Crystal record: NaAgH3 (I4/mmm)

NaAgH3 was derived from KAuH3 (I4/mmm; itself a constructed crystal) by replacing Au by Ag, then replacing K by Na.

Structure relaxed by PBEsol in our DFT code. Relaxed separately: the hybrid HSE06 (our DFT code) and the machine-learned potential PET-OMat-S.

Computing times, on virtual CPUs of a shared Intel Xeon server
Method | k-points | One run
PBEsol (our DFT code) | 8×8×8 | 48 s on 1 CPU
r2SCAN (VASP) | 8×8×8 | not given
HSE06 (our DFT code) | 8×8×8 | 70 s on 6 CPUs
RPA@r2SCAN (VASP) | n/a | not given
PET-OMat-S | n/a | under 1 s on 1 CPU
One run is the wall time to compute the 10-atom cell from scratch, at fixed geometry with those k-points, plus any analysis of its bands, orbitals and charges, which differs between methods. The RPA's time for a cell covers about twenty starts of its program, on the primitive cell and several k-meshes, which count as one run.

The relaxed crystal lies within 0.1 Å of the higher symmetry Pm-3m. In a test of crystals so near a higher symmetry, about one in twenty had stopped over 1 meV per atom short of its minimum. HSE06 tends to make a metal's bands too wide and its moments too large, so a GGA is often nearer to measurement. The density of states is a broadened average over interpolated bands, and can be 20% or more from the value at the Fermi level itself.

The crystal is tetragonal, I4/mmm (No. 139), with a = 5.260 Å, c = 7.440 Å. Its sites are H 4e (0, 0, 0.248), 8h (0.251, 0.251, 0); Na 4d (0, 1/2, 1/4); Ag 2a (0, 0, 0), 2b (0, 0, 1/2).

Property | Method and value
Formation energy (eV/atom) | PBEsol gives −0.017, HSE06 gives 0.092, PET-OMat-S gives 0.027
Volume per atom (Å³) | PBEsol gives 10.29, HSE06 gives 10.77, PET-OMat-S gives 10.67
Bulk modulus (GPa) | PBEsol gives 64, HSE06 gives 39, PET-OMat-S gives 58
Density of states at E_F (states/eV per atom) | PBEsol gives 0.11, HSE06 gives 0.07
Shear modulus (GPa) | PBEsol gives 29, HSE06 gives 20, PET-OMat-S gives 29
Debye temperature from elasticity (K) | PBEsol gives 399, HSE06 gives 330, PET-OMat-S gives 397
Highest phonon at Γ (cm⁻¹) | PBEsol gives 1333, HSE06 gives 1371, PET-OMat-S gives 1258

It has no band gap in PBEsol, and the states at the Fermi level are mainly H s and Ag d. It has none in HSE06 either.

At 0 K, PBEsol finds no imaginary vibration at the zone centre. The RPA's numerical error is about 5 meV per atom in a crystal with a clear gap and 15 in one without, or at times three times that, so it doesn't resolve smaller differences. In RPA@r2SCAN (VASP), at the PBEsol geometry and so with some strain energy, this crystal's formation energy from the elements is 0.134 eV/atom.